Relaxed point defects in ZrPbO4 (P2/c)

Each is one defect in a periodic cell, named by the atoms that it adds and removes. Nearby atoms may have rearranged, and its site needn't be the most stable one. Unless it was free, the lattice is the bulk crystal's, which may come from another functional.

O in place of one Zr atom (O65Pb16Zr15, charge -4), loosely relaxed in r2SCAN:
96
Lattice="9.9986 -5.8835 0.0575 -9.9986 -5.8835 -0.0575 0.0329 -5.8835 -10.7184" pbc="T T T"
O -1.136 -14.813 -10.672
O 8.631 -12.332 -10.515
O -5.988 -12.347 -10.377
O 3.885 -12.33 -10.353
O -1.129 -12.194 -10.299
O 3.666 -9.465 -10.26
O -1.314 -9.395 -10.319
O -6.34 -9.5 -10.247
Pb -2.461 -13.66 -9.44
Zr -4.923 -10.718 -9.437
Zr 5.007 -10.735 -9.356
Zr 0.028 -10.612 -9.375
Pb -2.468 -7.699 -9.377
Pb 2.569 -7.716 -9.372
Pb 2.534 -13.643 -9.348
O -3.838 -12.359 -8.453
O 1.198 -12.184 -8.469
O -3.567 -9.474 -8.528
O 6.416 -9.512 -8.541
O 1.398 -9.396 -8.459
O 5.977 -12.413 -8.447
O -0.427 -5.37 -8.182
O 1.206 -14.787 -8.124
O 1.703 -6.445 -8.046
O -1.028 -11.225 -7.687
O -5.933 -11.092 -7.656
O -1.181 -8.278 -7.707
O -1.404 -14.039 -7.572
O 3.903 -11.18 -7.628
O 3.863 -8.282 -7.596
O -6.244 -8.202 -7.622
O -1.708 -5.654 -7.543
Zr 0.174 -12.949 -6.851
Pb -7.544 -9.927 -6.814
Pb -2.418 -9.931 -6.753
Zr 0.068 -6.812 -6.84
Pb 2.528 -9.839 -6.682
Zr -5.017 -6.912 -6.707
Zr 5.006 -6.888 -6.673
Pb 7.443 -9.784 -6.614
O -3.599 -8.178 -5.897
O 1.177 -11.249 -5.799
O 1.33 -8.225 -5.778
O -3.84 -11.188 -5.74
O 6.062 -11.16 -5.705
O -8.655 -8.21 -5.707
O 6.328 -8.157 -5.712
O 1.119 -5.295 -5.661
O -1.03 -12.408 -5.096
O -6.312 -9.491 -4.988
O -1.317 -9.533 -4.971
O -6.095 -6.491 -4.978
O -1.024 -6.501 -4.984
O 3.895 -6.49 -4.96
O 3.674 -9.462 -4.877
O -1.32 -3.621 -4.909
Zr 0.054 -10.818 -4.099
Zr -4.996 -10.731 -4.057
Pb -2.472 -7.788 -4.115
Zr 5.004 -10.714 -3.976
Pb -7.495 -7.81 -4.013
Pb 2.441 -7.771 -3.989
Pb 7.601 -7.734 -3.964
Zr -0.022 -4.926 -3.952
O -3.664 -9.48 -3.154
O 1.074 -12.391 -3.082
O 1.335 -9.517 -3.148
O 6.354 -9.454 -3.101
O -3.889 -6.489 -3.133
O 1.354 -3.658 -3.083
O 1.06 -6.523 -2.967
O 6.106 -6.494 -3.038
O -1.119 -11.203 -2.399
O -1.328 -8.192 -2.414
O -1.15 -5.367 -2.266
O -6.077 -5.293 -2.332
O 3.877 -5.313 -2.297
O -1.268 -2.338 -2.278
O -6.349 -8.205 -2.24
O 3.672 -8.226 -2.229
Zr -4.975 -6.912 -1.407
Pb -2.476 -3.949 -1.367
Pb -2.443 -9.897 -1.343
Pb 2.466 -9.899 -1.307
Zr 4.995 -6.928 -1.33
Pb 2.455 -4.045 -1.295
Zr -0.135 -7.057 -1.206
Zr 0.014 -0.904 -1.202
O 1.235 -11.287 -0.463
O -3.74 -8.204 -0.492
O 1.431 -8.121 -0.477
O 6.24 -8.228 -0.391
O -3.867 -5.292 -0.443
O 1.04 -5.313 -0.366
O 6.043 -5.266 -0.387
O 1.281 -2.351 -0.361

O in place of one Zr atom (O65Pb16Zr15, charge -6), loosely relaxed in r2SCAN:
96
Lattice="9.9986 -5.8835 0.0575 -9.9986 -5.8835 -0.0575 0.0329 -5.8835 -10.7184" pbc="T T T"
O 8.756 -12.4 -10.478
O -6.037 -12.345 -10.396
O 3.818 -12.293 -10.378
O -1.029 -12.276 -10.305
O -1.341 -9.448 -10.296
O 3.703 -9.419 -10.251
O -6.387 -9.505 -10.23
O -0.857 -14.994 -10.107
Pb -2.447 -13.618 -9.366
Pb 2.52 -13.555 -9.415
Zr -4.937 -10.727 -9.432
Zr 0.042 -10.638 -9.387
Pb -2.471 -7.711 -9.394
Pb 2.525 -7.688 -9.369
Zr 5.004 -10.724 -9.343
O -0.024 -15.571 -9.1
O 0.772 -14.548 -8.473
O 6.394 -9.502 -8.489
O -3.637 -9.436 -8.512
O 1.384 -9.393 -8.487
O 6.076 -12.367 -8.388
O -3.761 -12.325 -8.436
O 1.246 -12.118 -8.396
O 1.29 -6.491 -8.231
O -5.866 -11.303 -7.772
O -1.061 -11.185 -7.706
O -1.266 -8.289 -7.674
O -6.328 -8.083 -7.721
O 3.917 -11.174 -7.617
O 3.766 -8.236 -7.599
O -1.283 -5.489 -7.464
O -1.513 -13.988 -7.44
Pb -7.648 -10.083 -6.923
Zr 0.089 -12.881 -6.829
Zr -0.026 -6.856 -6.753
Pb -2.461 -9.914 -6.743
Pb 2.513 -9.872 -6.709
Zr -5.018 -6.964 -6.724
Zr 5.053 -6.943 -6.689
Pb 7.504 -9.914 -6.64
O -3.635 -8.218 -5.88
O 1.174 -11.253 -5.814
O -3.843 -11.222 -5.75
O 1.306 -8.283 -5.773
O 1.255 -14.066 -5.737
O 6.067 -11.196 -5.711
O 6.319 -8.253 -5.696
O 1.024 -5.525 -5.528
O -1.066 -12.39 -5.114
O -1.309 -9.546 -4.964
O -6.077 -6.497 -5.001
O 3.907 -6.509 -4.99
O -6.288 -9.463 -4.944
O 3.671 -9.488 -4.897
O -1.142 -6.565 -4.877
O -1.338 -3.641 -4.881
Zr 0.082 -10.825 -4.106
Zr -4.991 -10.711 -4.072
Pb -7.479 -7.87 -4.108
Zr 5.008 -10.745 -3.993
Pb -2.494 -7.869 -4.008
Pb 2.455 -7.777 -4.027
Pb 7.59 -7.752 -3.986
Zr -0.037 -4.92 -3.964
O -3.696 -9.451 -3.209
O 1.347 -9.511 -3.158
O 1.206 -12.428 -3.141
O 6.333 -9.466 -3.095
O -3.89 -6.486 -3.098
O 1.347 -3.652 -3.086
O 1.147 -6.48 -2.962
O 6.125 -6.498 -3.017
O -1.012 -11.436 -2.562
O -1.236 -8.158 -2.289
O -6.041 -5.289 -2.317
O 3.896 -5.311 -2.309
O -1.286 -2.384 -2.281
O -6.323 -8.207 -2.244
O 3.661 -8.225 -2.246
O -1.129 -5.339 -2.236
Zr -4.946 -6.958 -1.381
Pb -2.505 -3.964 -1.369
Pb 2.496 -9.906 -1.333
Zr -0.026 -6.948 -1.298
Zr 4.991 -6.923 -1.325
Pb 2.512 -4.005 -1.309
Zr 0.049 -0.955 -1.296
Pb -2.326 -10.1 -1.235
O 1.211 -11.286 -0.542
O 1.42 -8.149 -0.522
O 6.232 -8.249 -0.383
O -3.661 -8.111 -0.386
O -3.857 -5.308 -0.426
O 1.113 -5.276 -0.359
O 1.308 -2.368 -0.391
O 5.926 -5.428 -0.269

O in place of one Zr atom (O65Pb16Zr15, charge +3, atomic moments summing to 2.4 μB), loosely relaxed in r2SCAN:
96
Lattice="9.9986 -5.8835 0.0575 -9.9986 -5.8835 -0.0575 0.0329 -5.8835 -10.7184" pbc="T T T"
O -6.063 -12.359 -10.392
O 4.001 -12.295 -10.377
O 8.734 -12.289 -10.422
O -1.072 -12.319 -10.349
O 3.769 -9.459 -10.312
O -1.303 -9.427 -10.321
O -6.396 -9.452 -10.249
O -0.832 -15.198 -10.12
Pb 2.538 -13.503 -9.463
O 0.016 -15.943 -9.381
Zr -5.012 -10.717 -9.415
Zr 0.023 -10.68 -9.378
Pb -2.542 -7.816 -9.391
Pb 2.601 -7.814 -9.369
Pb -2.477 -13.508 -9.3
Zr 5.078 -10.728 -9.347
O 0.851 -15.207 -8.643
O -3.699 -9.46 -8.452
O 6.439 -9.451 -8.502
O 1.374 -9.445 -8.459
O 6.105 -12.376 -8.372
O -3.942 -12.301 -8.396
O 1.125 -12.327 -8.415
O 1.303 -6.416 -8.268
O -6.188 -11.215 -7.714
O -1.101 -11.193 -7.686
O 3.928 -11.217 -7.676
O -6.463 -8.221 -7.692
O -1.296 -8.204 -7.663
O -1.304 -5.529 -7.69
O 3.725 -8.233 -7.588
O -1.376 -14.034 -7.535
Zr 0.018 -12.783 -6.684
Pb -7.504 -9.918 -6.72
Pb -2.495 -9.91 -6.702
Pb 2.552 -9.911 -6.686
Pb 7.462 -9.887 -6.655
Zr -5.018 -6.975 -6.731
Zr -0.008 -7.015 -6.623
Zr 4.974 -6.921 -6.622
O 1.315 -14.145 -5.826
O -3.903 -11.195 -5.759
O -3.652 -8.206 -5.825
O 1.356 -8.227 -5.768
O 6.298 -8.211 -5.756
O 1.027 -5.296 -5.811
O 1.129 -11.195 -5.734
O 6.081 -11.234 -5.725
O -1.086 -12.331 -4.967
O -6.304 -9.43 -4.987
O -6.115 -6.47 -5.032
O -1.088 -6.489 -4.952
O -1.354 -3.598 -4.95
O 3.697 -9.456 -4.907
O -1.301 -9.444 -4.942
O 3.862 -6.421 -4.941
Pb -7.472 -7.79 -4.072
Zr -4.986 -10.702 -4.049
Zr 0.039 -10.714 -4.032
Zr 5.01 -10.747 -3.994
Pb -2.501 -7.785 -4.023
Pb 2.522 -7.778 -3.991
Pb 7.497 -7.78 -4.008
Zr -0.01 -4.83 -4.016
O 1.102 -12.386 -3.091
O 1.382 -9.484 -3.097
O 6.322 -9.457 -3.083
O -3.658 -9.44 -3.115
O -3.868 -6.472 -3.068
O 1.109 -6.452 -3.078
O 1.33 -3.564 -3.093
O 6.161 -6.427 -3.042
O -6.318 -8.209 -2.271
O -6.057 -5.345 -2.312
O -1.103 -5.31 -2.313
O 3.952 -5.302 -2.267
O -1.343 -2.341 -2.281
O -0.986 -11.171 -2.221
O -1.294 -8.249 -2.21
O 3.714 -8.206 -2.229
Pb -2.462 -9.91 -1.377
Zr -4.958 -6.969 -1.362
Zr 0.007 -6.895 -1.357
Zr 5.052 -6.939 -1.368
Pb -2.529 -4.032 -1.365
Zr 0.023 -1.13 -1.425
Pb 2.56 -9.883 -1.329
Pb 2.523 -4.028 -1.336
O 1.392 -8.153 -0.5
O 6.264 -8.275 -0.381
O -3.526 -8.233 -0.401
O -8.701 -5.508 -0.404
O -3.891 -5.346 -0.364
O 1.124 -5.303 -0.355
O 1.33 -2.293 -0.379
O 6.275 -5.379 -0.307

O in place of one Zr atom (O65Pb16Zr15, charge +1, atomic moments summing to 2.5 μB), loosely relaxed in r2SCAN:
96
Lattice="9.9986 -5.8835 0.0575 -9.9986 -5.8835 -0.0575 0.0329 -5.8835 -10.7184" pbc="T T T"
O 8.767 -12.383 -10.452
O -6.005 -12.368 -10.371
O 3.953 -12.275 -10.365
O -1.063 -12.329 -10.337
O -6.382 -9.455 -10.254
O -1.304 -9.45 -10.338
O 3.73 -9.413 -10.272
O -0.833 -15.207 -10.147
Pb 2.523 -13.52 -9.459
O 0.018 -15.971 -9.384
Zr -4.972 -10.693 -9.423
Zr 0.028 -10.659 -9.38
Pb -2.478 -7.723 -9.406
Pb 2.533 -7.722 -9.352
Pb -2.465 -13.523 -9.303
Zr 5.03 -10.692 -9.337
O 0.872 -15.214 -8.63
O 6.439 -9.456 -8.504
O -3.67 -9.415 -8.491
O 6.058 -12.371 -8.391
O -3.897 -12.278 -8.396
O 1.118 -12.333 -8.424
O 1.363 -9.452 -8.425
O 1.292 -6.496 -8.245
O -6.106 -11.161 -7.702
O -1.098 -11.196 -7.692
O 3.9 -11.224 -7.66
O -6.469 -8.231 -7.696
O -1.295 -8.232 -7.648
O 3.763 -8.237 -7.584
O -1.376 -5.558 -7.617
O -1.374 -14.044 -7.537
Zr 0.103 -7.002 -6.76
Zr 0.019 -12.78 -6.694
Pb -7.513 -9.937 -6.725
Pb -2.489 -9.886 -6.722
Pb 2.559 -9.892 -6.673
Zr -5.024 -6.983 -6.743
Pb 7.448 -9.865 -6.64
Zr 4.981 -6.898 -6.643
O 1.307 -14.144 -5.851
O -3.658 -8.198 -5.824
O 6.302 -8.186 -5.751
O 1.04 -5.291 -5.784
O -3.892 -11.172 -5.75
O 1.143 -11.215 -5.733
O 6.068 -11.23 -5.738
O 1.341 -8.266 -5.729
O -1.078 -12.351 -4.973
O -6.313 -9.423 -4.989
O -6.117 -6.492 -5.028
O -1.062 -6.5 -4.982
O 3.867 -6.418 -4.956
O -1.324 -9.498 -4.916
O 3.704 -9.469 -4.881
O -1.365 -3.598 -4.946
Pb -7.523 -7.786 -4.064
Zr 5.011 -10.781 -3.993
Zr -4.987 -10.678 -4.049
Zr 0.056 -10.741 -4.021
Pb -2.452 -7.786 -4.037
Pb 2.522 -7.768 -3.989
Pb 7.5 -7.768 -3.994
Zr -0.03 -4.856 -4.021
O 1.083 -12.387 -3.063
O 1.391 -9.484 -3.097
O 6.321 -9.472 -3.105
O -3.657 -9.427 -3.112
O -3.858 -6.493 -3.072
O 1.101 -6.469 -3.069
O 1.35 -3.614 -3.125
O 6.154 -6.419 -3.029
O -1.011 -11.17 -2.253
O -6.317 -8.196 -2.276
O -6.043 -5.345 -2.303
O -1.117 -5.33 -2.307
O 3.917 -5.288 -2.291
O -1.321 -2.379 -2.309
O -1.286 -8.256 -2.192
O 3.719 -8.184 -2.229
Pb -2.46 -9.936 -1.371
Zr -4.952 -6.982 -1.357
Pb -2.535 -4.009 -1.368
Pb 2.574 -9.866 -1.342
Zr 0.003 -6.897 -1.346
Zr 5.043 -6.897 -1.34
Pb 2.514 -4.002 -1.319
Zr -0.079 -1.117 -1.28
O 1.396 -8.16 -0.503
O -8.597 -5.558 -0.476
O -3.51 -8.232 -0.403
O 6.258 -8.239 -0.4
O -3.876 -5.341 -0.381
O 1.32 -2.347 -0.392
O 1.122 -5.311 -0.348
O 6.132 -5.278 -0.338

O in place of one Zr atom (O65Pb16Zr15, charge -1, atomic moments summing to 0.9 μB), loosely relaxed in r2SCAN:
96
Lattice="9.9986 -5.8835 0.0575 -9.9986 -5.8835 -0.0575 0.0329 -5.8835 -10.7184" pbc="T T T"
O -1.15 -14.797 -10.663
O -6.029 -12.356 -10.384
O 8.753 -12.345 -10.363
O 3.965 -12.311 -10.341
O -1.143 -12.186 -10.349
O 3.678 -9.484 -10.272
O -1.32 -9.442 -10.277
O -6.369 -9.475 -10.209
Pb -2.461 -13.623 -9.429
Pb 2.565 -13.575 -9.43
Zr -4.962 -10.755 -9.439
Zr 0.047 -10.67 -9.422
Zr 5.048 -10.714 -9.376
Pb 2.56 -7.783 -9.393
Pb -2.488 -7.743 -9.418
O -0.076 -16.297 -8.741
O 1.097 -12.426 -8.462
O -3.654 -9.452 -8.509
O 6.479 -9.541 -8.482
O -3.867 -12.357 -8.433
O 6.074 -12.373 -8.393
O 1.38 -9.49 -8.408
O 0.854 -15.465 -8.285
O 1.379 -6.58 -8.239
O -6.066 -11.174 -7.68
O -1.034 -11.171 -7.685
O 3.896 -11.232 -7.679
O -0.818 -5.134 -7.727
O -1.38 -14.008 -7.562
O 3.81 -8.275 -7.594
O -6.449 -8.246 -7.647
O -1.31 -8.143 -7.635
Pb -2.469 -9.898 -6.762
Zr 0.166 -7.026 -6.761
Zr -5.03 -6.942 -6.753
Zr 0.023 -12.792 -6.699
Pb 2.566 -9.896 -6.664
Pb -7.436 -9.973 -6.619
Pb 7.477 -9.787 -6.606
Zr 5.008 -6.921 -6.646
O -3.677 -8.199 -5.866
O 1.353 -14.126 -5.832
O -3.891 -11.164 -5.77
O 6.112 -11.194 -5.761
O 1.148 -11.22 -5.74
O 1.35 -8.273 -5.721
O 6.335 -8.155 -5.691
O 1.169 -5.376 -5.684
O -1.099 -6.427 -5.124
O -1.1 -12.334 -5.015
O -1.317 -9.48 -5.004
O -6.103 -6.455 -5.044
O 3.874 -6.45 -4.958
O -6.267 -9.404 -4.922
O 3.709 -9.445 -4.89
O -1.298 -3.597 -4.944
Pb -7.536 -7.748 -4.06
Pb -2.478 -7.748 -4.141
Zr -4.949 -10.717 -4.027
Zr 0.029 -10.723 -4.021
Zr 5.025 -10.735 -3.986
Zr -0.011 -4.94 -3.983
Pb 2.505 -7.76 -3.945
Pb 7.586 -7.757 -3.922
O 1.348 -3.639 -3.171
O 1.05 -12.374 -3.111
O -3.651 -9.456 -3.134
O 1.36 -9.474 -3.11
O 6.371 -9.474 -3.106
O -3.892 -6.491 -3.137
O 1.045 -6.53 -3.011
O 6.117 -6.468 -3.041
O -1.309 -8.182 -2.453
O -6.064 -5.292 -2.358
O -1.104 -11.18 -2.34
O -6.383 -8.181 -2.267
O -1.128 -5.364 -2.295
O 3.885 -5.313 -2.296
O 3.693 -8.228 -2.183
O -1.288 -2.331 -2.236
Zr -4.998 -6.933 -1.412
Pb -2.47 -3.991 -1.355
Pb -2.45 -9.85 -1.347
Pb 2.497 -9.916 -1.298
Zr 5.031 -6.912 -1.334
Pb 2.451 -4.025 -1.35
Zr -0.126 -7.057 -1.238
Zr 0.011 -0.899 -1.166
O -8.73 -5.422 -0.527
O -3.771 -8.211 -0.444
O 1.411 -8.152 -0.444
O 6.261 -8.242 -0.411
O 1.103 -5.362 -0.373
O -3.9 -5.295 -0.431
O 6.105 -5.28 -0.371
O 1.263 -2.411 -0.375

O in place of one Zr atom (O65Pb16Zr15, charge -3, atomic moments summing to 0.9 μB), loosely relaxed in r2SCAN:
96
Lattice="9.9986 -5.8835 0.0575 -9.9986 -5.8835 -0.0575 0.0329 -5.8835 -10.7184" pbc="T T T"
O -1.145 -14.826 -10.668
O -5.999 -12.363 -10.387
O 8.699 -12.38 -10.42
O 3.927 -12.367 -10.317
O -1.114 -12.21 -10.315
O 3.671 -9.507 -10.266
O -1.322 -9.438 -10.314
O -6.337 -9.506 -10.247
Pb -2.462 -13.656 -9.448
Zr 5.038 -10.757 -9.369
Zr -4.939 -10.744 -9.446
Zr 0.044 -10.641 -9.387
Pb -2.5 -7.776 -9.414
Pb 2.594 -7.774 -9.401
Pb 2.527 -13.663 -9.345
O 1.198 -12.203 -8.456
O -3.593 -9.489 -8.513
O 6.419 -9.51 -8.52
O -0.669 -5.228 -8.473
O -3.853 -12.368 -8.448
O 6.102 -12.366 -8.397
O 1.382 -9.407 -8.432
O 1.567 -6.515 -8.17
O 1.205 -14.831 -8.129
O -1.031 -11.207 -7.689
O -6.008 -11.119 -7.683
O -1.227 -8.209 -7.686
O -1.411 -14.028 -7.567
O 3.94 -11.183 -7.636
O 3.831 -8.27 -7.577
O -6.221 -8.182 -7.626
O -1.419 -5.463 -7.39
Zr 0.152 -12.93 -6.838
Pb -7.515 -9.867 -6.785
Zr 0.167 -6.937 -6.838
Pb -2.424 -9.929 -6.742
Pb 2.543 -9.876 -6.686
Zr -4.986 -6.904 -6.71
Zr 4.97 -6.857 -6.669
Pb 7.363 -9.686 -6.577
O -3.605 -8.186 -5.873
O 1.172 -11.242 -5.784
O 1.324 -8.237 -5.761
O 1.078 -5.281 -5.768
O 1.341 -14.065 -5.652
O -3.88 -11.159 -5.748
O 6.096 -11.147 -5.689
O 6.286 -8.087 -5.656
O -1.039 -12.389 -5.086
O -6.317 -9.477 -4.979
O -1.313 -9.533 -4.97
O -6.08 -6.477 -4.99
O -1.005 -6.524 -5.01
O 3.856 -6.467 -4.954
O 3.669 -9.458 -4.881
O -1.345 -3.6 -4.901
Zr 0.049 -10.812 -4.079
Pb -2.461 -7.774 -4.117
Zr -4.995 -10.72 -4.043
Zr 4.999 -10.714 -3.96
Pb -7.496 -7.779 -4.013
Pb 2.457 -7.779 -3.963
Zr -0.023 -4.931 -4.009
Pb 7.614 -7.709 -3.922
O 1.076 -12.382 -3.071
O -3.665 -9.47 -3.144
O 1.336 -9.505 -3.136
O 6.351 -9.45 -3.094
O -3.882 -6.481 -3.129
O 1.351 -3.664 -3.123
O 1.07 -6.508 -2.996
O 6.101 -6.48 -3.032
O -1.121 -11.212 -2.376
O -1.321 -8.188 -2.415
O -6.349 -8.217 -2.253
O -1.133 -5.37 -2.298
O -6.086 -5.305 -2.331
O 3.881 -5.326 -2.283
O 3.687 -8.248 -2.219
O -1.281 -2.327 -2.236
Pb -2.447 -9.885 -1.353
Zr -4.971 -6.927 -1.416
Pb -2.467 -3.988 -1.381
Pb 2.467 -9.906 -1.298
Zr 4.998 -6.937 -1.326
Pb 2.443 -4.054 -1.327
Zr -0.117 -7.052 -1.226
Zr 0.021 -0.901 -1.179
O -3.763 -8.224 -0.479
O 1.432 -8.127 -0.48
O 1.234 -11.285 -0.45
O 6.24 -8.257 -0.406
O -3.869 -5.312 -0.439
O 1.059 -5.334 -0.373
O 6.083 -5.298 -0.379
O 1.287 -2.379 -0.375

O in place of one Zr atom (O65Pb16Zr15, charge -5, atomic moments summing to 0.9 μB), loosely relaxed in r2SCAN:
96
Lattice="9.9986 -5.8835 0.0575 -9.9986 -5.8835 -0.0575 0.0329 -5.8835 -10.7184" pbc="T T T"
O 8.734 -12.338 -10.467
O -5.998 -12.378 -10.376
O 3.878 -12.298 -10.362
O -0.856 -14.856 -10.345
O -1.08 -12.225 -10.306
O -6.351 -9.507 -10.252
O -1.328 -9.421 -10.286
O 3.711 -9.427 -10.257
O 0.03 -15.631 -9.466
Pb -2.445 -13.602 -9.36
Pb 2.527 -13.57 -9.418
Zr -4.93 -10.727 -9.424
Zr 0.041 -10.633 -9.376
Pb -2.463 -7.694 -9.391
Pb 2.532 -7.699 -9.362
Zr 5.013 -10.714 -9.327
O 0.796 -14.781 -8.639
O 6.432 -9.501 -8.515
O -3.636 -9.423 -8.514
O 1.4 -9.422 -8.464
O -3.756 -12.322 -8.42
O 6.085 -12.348 -8.379
O 1.176 -12.202 -8.407
O 1.305 -6.495 -8.225
O -5.874 -11.299 -7.77
O -1.069 -11.16 -7.688
O -1.278 -8.258 -7.652
O -6.329 -8.082 -7.723
O 3.909 -11.166 -7.622
O 3.782 -8.242 -7.597
O -1.441 -14.011 -7.495
O -1.21 -5.424 -7.471
Pb -7.668 -10.085 -6.921
Zr 0.058 -12.836 -6.772
Pb -2.477 -9.895 -6.74
Pb 2.525 -9.855 -6.682
Zr -5.029 -6.955 -6.721
Zr 5.049 -6.931 -6.68
Zr -0.016 -6.842 -6.748
Pb 7.521 -9.91 -6.639
O -3.661 -8.221 -5.857
O 1.156 -11.22 -5.786
O 1.305 -8.277 -5.753
O 1.248 -14.046 -5.748
O -3.859 -11.205 -5.744
O 6.067 -11.189 -5.713
O 6.35 -8.24 -5.725
O 1.041 -5.536 -5.494
O -1.098 -12.358 -5.067
O -6.097 -6.49 -4.999
O 3.909 -6.504 -4.973
O -1.334 -9.537 -4.941
O 3.682 -9.473 -4.887
O -6.301 -9.448 -4.917
O -1.156 -6.557 -4.884
O -1.326 -3.633 -4.872
Zr 0.065 -10.793 -4.082
Zr -5.018 -10.714 -4.073
Pb -7.509 -7.861 -4.092
Zr 5.01 -10.749 -3.993
Pb -2.507 -7.858 -4.015
Pb 2.447 -7.764 -4.007
Pb 7.574 -7.775 -3.971
Zr -0.045 -4.938 -3.943
O -3.698 -9.466 -3.156
O 1.116 -12.436 -3.14
O 1.362 -9.52 -3.144
O 6.342 -9.48 -3.087
O -3.896 -6.501 -3.099
O 1.331 -3.657 -3.069
O 6.131 -6.488 -3.012
O 1.095 -6.519 -2.938
O -1.025 -11.314 -2.44
O -1.286 -8.228 -2.265
O 3.693 -8.234 -2.262
O -6.033 -5.313 -2.316
O 3.885 -5.322 -2.301
O -1.293 -2.362 -2.26
O -6.354 -8.196 -2.228
O -1.142 -5.375 -2.22
Zr -4.956 -6.968 -1.379
Pb -2.495 -3.975 -1.35
Pb -2.417 -10.045 -1.304
Pb 2.518 -9.917 -1.328
Zr 4.993 -6.939 -1.334
Pb 2.495 -4.023 -1.299
Zr -0.053 -6.996 -1.247
Zr 0.049 -0.965 -1.248
O 1.482 -8.128 -0.56
O -8.688 -5.485 -0.602
O -3.61 -8.165 -0.426
O 6.247 -8.237 -0.384
O -3.852 -5.331 -0.421
O 5.979 -5.368 -0.307
O 1.11 -5.314 -0.338
O 1.278 -2.404 -0.349

O in place of one Pb atom (O65Pb15Zr16, charge +2, atomic moments summing to 1.6 μB), loosely relaxed in r2SCAN:
96
Lattice="9.9986 -5.8835 0.0575 -9.9986 -5.8835 -0.0575 0.0329 -5.8835 -10.7184" pbc="T T T"
O -1.336 -9.391 -10.354
O -1.117 -6.451 -10.363
O -1.358 -15.374 -10.299
O -6.06 -12.361 -10.348
O -1.024 -12.295 -10.308
O 3.694 -9.423 -10.285
O -6.477 -9.559 -10.207
O 3.506 -12.226 -10.12
Zr 0.029 -10.561 -9.506
Zr 0.041 -16.605 -9.431
Pb -2.438 -13.605 -9.401
O 2.581 -12.968 -9.416
Zr -5.01 -10.706 -9.371
Pb 2.526 -7.755 -9.362
Pb -2.513 -7.725 -9.384
Zr 5.02 -10.563 -9.235
O 1.699 -12.243 -8.734
O 1.516 -15.407 -8.574
O -3.581 -9.496 -8.493
O -3.831 -12.333 -8.422
O 6.09 -12.289 -8.413
O 1.364 -9.444 -8.445
O 6.394 -9.394 -8.376
O 1.118 -6.469 -8.436
O -1.179 -14.096 -7.683
O -6.057 -11.254 -7.658
O -0.884 -11.215 -7.745
O -1.047 -5.296 -7.688
O 3.94 -11.174 -7.57
O -6.007 -8.428 -7.623
O 3.748 -8.259 -7.614
O -1.296 -8.21 -7.649
Pb -7.467 -9.92 -6.778
Pb -2.427 -9.923 -6.737
Pb 2.52 -9.857 -6.65
Zr 5.045 -6.957 -6.677
Zr -4.893 -6.85 -6.692
Zr 0.027 -6.937 -6.713
Zr -0.008 -12.789 -6.629
Pb 7.594 -9.88 -6.643
O 1.436 -14.043 -5.91
O -3.626 -8.208 -5.83
O 1.363 -8.183 -5.769
O 6.409 -8.202 -5.765
O -3.832 -11.214 -5.743
O 1.133 -11.21 -5.747
O 6.169 -11.184 -5.682
O 1.115 -5.305 -5.747
O -1.089 -12.39 -5.012
O -6.332 -9.5 -4.965
O -1.295 -9.497 -4.957
O -6.087 -6.476 -5.021
O -1.093 -6.481 -5.007
O 3.695 -9.453 -4.868
O 3.946 -6.509 -4.94
O -1.263 -3.543 -4.938
Zr -5.006 -10.754 -4.068
Pb -7.492 -7.782 -4.096
Zr 4.993 -10.767 -3.969
Zr 0.03 -10.741 -3.985
Pb -2.49 -7.796 -4.037
Pb 2.515 -7.78 -3.973
Pb 7.488 -7.793 -3.964
Zr 0.016 -4.875 -4.036
O 1.068 -12.398 -3.075
O -3.677 -9.498 -3.122
O 1.367 -9.507 -3.1
O 6.283 -9.448 -3.075
O -3.892 -6.49 -3.065
O 1.103 -6.476 -3.053
O 1.321 -3.566 -3.143
O 6.075 -6.513 -2.969
O -1.145 -11.214 -2.319
O -6.347 -8.182 -2.295
O -6.098 -5.314 -2.318
O -1.154 -5.304 -2.324
O 3.88 -5.317 -2.259
O -1.347 -8.213 -2.248
O -1.399 -2.322 -2.24
O 3.583 -8.159 -2.106
Zr -0.081 -6.857 -1.379
Pb -2.58 -4 -1.364
Pb 2.497 -3.971 -1.355
Pb -2.553 -9.921 -1.335
Pb 2.498 -9.92 -1.272
Zr -5.007 -6.938 -1.35
Zr 4.981 -6.901 -1.321
Zr -0.026 -1.08 -1.338
O 1.072 -11.262 -0.407
O 1.03 -8.429 -0.449
O -3.675 -8.209 -0.423
O -3.924 -5.305 -0.377
O 1.075 -5.288 -0.449
O 1.262 -2.382 -0.387
O 6.202 -8.213 -0.329
O 5.93 -5.315 -0.265
